Relaxed point defects in Rh2WO6 (P42/mnm)

Each is one defect in a periodic cell, named by the atoms that it adds and removes. Nearby atoms may have rearranged, and its site needn't be the most stable one. Unless it was free, the lattice is the bulk crystal's, which may come from another functional.

One interstitial Al atom (AlO48Rh16W8), relaxed in PBEsol with the lattice free:
73
Lattice="9.3977 0.0157 0 0.0157 9.1678 0 -4.691 4.576 9.0195" pbc="T T T"
O 1.486 1.345 0.011
O 3.251 3.243 0.019
O 7.988 3.31 0.033
O 1.492 5.915 0.019
O 6.153 5.863 0.033
O 3.257 7.813 0.011
W 0.056 4.593 0.053
W 4.687 4.565 0.053
W 0.19 9.161 0.083
W 4.569 9.165 0.083
O 3.8 0.993 1.449
O 8.577 0.96 1.423
O 5.608 3.546 1.391
O 0.921 3.627 1.437
O 3.822 5.531 1.437
O 8.533 5.627 1.391
O 0.943 8.165 1.449
O 5.563 8.214 1.423
Rh 7.103 2.255 1.484
Rh 7.038 6.918 1.484
Rh 2.362 2.321 1.551
Rh 2.381 6.837 1.551
O -1.456 3.225 3.033
Rh 0.002 4.596 2.957
Rh 4.741 4.562 2.957
O 6.199 5.933 3.033
O -1.443 7.826 3.047
Rh 0.031 9.137 2.997
Rh 4.728 9.189 2.997
O 6.202 10.499 3.047
O 3.254 3.248 3.104
O 1.489 5.91 3.104
O 3.261 7.828 3.115
O 1.498 10.497 3.115
O 0.882 3.605 4.48
O 5.63 3.612 4.475
O -0.887 5.546 4.475
O 3.861 5.553 4.48
W 2.413 6.875 4.498
W 7.073 6.897 4.465
O 0.918 8.117 4.538
O 5.642 8.234 4.482
O -0.883 10.091 4.482
O 3.841 10.209 4.538
W 7.084 11.445 4.465
W 2.346 11.451 4.498
O -1.482 3.199 5.902
O 6.225 5.959 5.902
O -1.456 7.794 5.919
O 3.293 7.872 5.898
O 1.465 10.454 5.898
O 6.215 10.531 5.919
Rh -0.05 4.554 5.986
Rh 4.793 4.604 5.986
Rh 0.002 9.138 6.01
Rh 4.756 9.188 6.01
O 3.1 3.402 6.055
O 1.643 5.756 6.055
Al 2.371 4.579 7.474
Rh -2.321 6.884 7.493
Rh 2.402 7.059 7.49
Rh 2.357 11.267 7.49
Rh -2.318 11.426 7.493
O -0.888 5.47 7.59
O 3.886 5.568 7.563
O -3.782 8.257 7.59
O 0.866 8.266 7.583
O -0.857 10.053 7.59
O 3.893 10.06 7.583
O -3.751 12.84 7.591
O 0.872 12.757 7.563
O 1.558 5.745 8.89
O 3.201 12.581 8.89
